Relaxed structures: P4/mmm MnAl(101) on P-6m2 WC(10-10)

1 cell of MnAl(101) on 3 of WC(10-10), with [010] along [0001]; the film is strained by +1.5% and −3.0% in the plane and +0.8% along its normal. The learned potential PET-MAD placed the film on the substrate, for up to three pairs of terminations. DFT then relaxed up to 6 Å on each side of the interface, with the rest of the substrate held and the rest of the film rigid, and the same atoms of each slab alone.

The interface (12 Al, 15 C, 12 Mn and 15 W atoms), relaxed in r2SCAN+rVV10:
54
Lattice="2.8329 0 0 0 8.7147 0 0 0 38.4" pbc="T T F"
W 2.83 0 7.456
W 2.83 2.904 7.456
W 2.83 5.809 7.456
C 1.413 1.452 8.182
C 1.413 4.357 8.182
C 1.413 7.262 8.182
W 2.831 1.452 9.887
W 2.831 4.357 9.887
W 2.831 7.262 9.887
C 1.411 0 10.743
C 1.411 2.905 10.743
C 1.411 5.81 10.743
W 0 0 12.417
W 0 2.905 12.417
W 0 5.81 12.417
C 1.416 1.452 13.256
C 1.416 4.357 13.256
C 1.416 7.262 13.256
W 0 1.441 14.935
W 0 4.358 14.922
W 0 7.272 14.935
C 1.416 2.89 15.755
C 1.416 5.825 15.756
C 1.416 8.713 15.778
W 0 2.909 17.424
W 0 5.799 17.43
W 0 8.713 17.469
C 1.416 4.352 18.009
C 1.416 1.436 18.341
C 1.416 7.278 18.351
Mn 1.416 4.36 19.892
Mn 1.416 8.7 19.897
Al 0 2.034 19.954
Al 0 6.607 19.972
Mn 1.416 1.716 22.085
Al 0 3.89 22.092
Mn 1.416 6.095 22.09
Al 0 8.269 22.066
Mn 1.416 7.791 24.243
Al 0 1.249 24.261
Mn 1.416 3.425 24.26
Al 0 5.607 24.267
Mn 1.416 0.798 26.437
Al 0 2.976 26.437
Mn 1.416 5.155 26.437
Al 0 7.334 26.437
Al 0 0.3 28.642
Mn 1.416 2.479 28.642
Al 0 4.658 28.642
Mn 1.416 6.836 28.642
Al 0 1.982 30.846
Mn 1.416 4.16 30.846
Al 0 6.339 30.846
Mn 1.416 8.518 30.846

The strained slab of P4/mmm MnAl(101) alone (12 Al and 12 Mn atoms), relaxed in r2SCAN+rVV10:
24
Lattice="2.8329 0 0 0 8.7147 0 0 0 25.6" pbc="T T F"
Al 0.004 2.017 7.218
Al 0.004 6.375 7.218
Mn 1.42 4.204 7.343
Mn 1.42 8.561 7.343
Mn 1.42 1.556 9.54
Al 0.004 3.718 9.548
Mn 1.42 5.914 9.54
Al 0.004 8.075 9.548
Al 0.004 1.133 11.712
Mn 1.42 3.309 11.726
Al 0.004 5.49 11.712
Mn 1.42 7.666 11.726
Mn 1.42 0.677 13.902
Al 0.004 2.856 13.902
Mn 1.42 5.034 13.902
Al 0.004 7.213 13.902
Al 0.004 0.179 16.107
Mn 1.42 2.358 16.107
Al 0.004 4.537 16.107
Mn 1.42 6.715 16.107
Al 0.004 1.861 18.311
Mn 1.42 4.04 18.311
Al 0.004 6.218 18.311
Mn 1.42 8.397 18.311
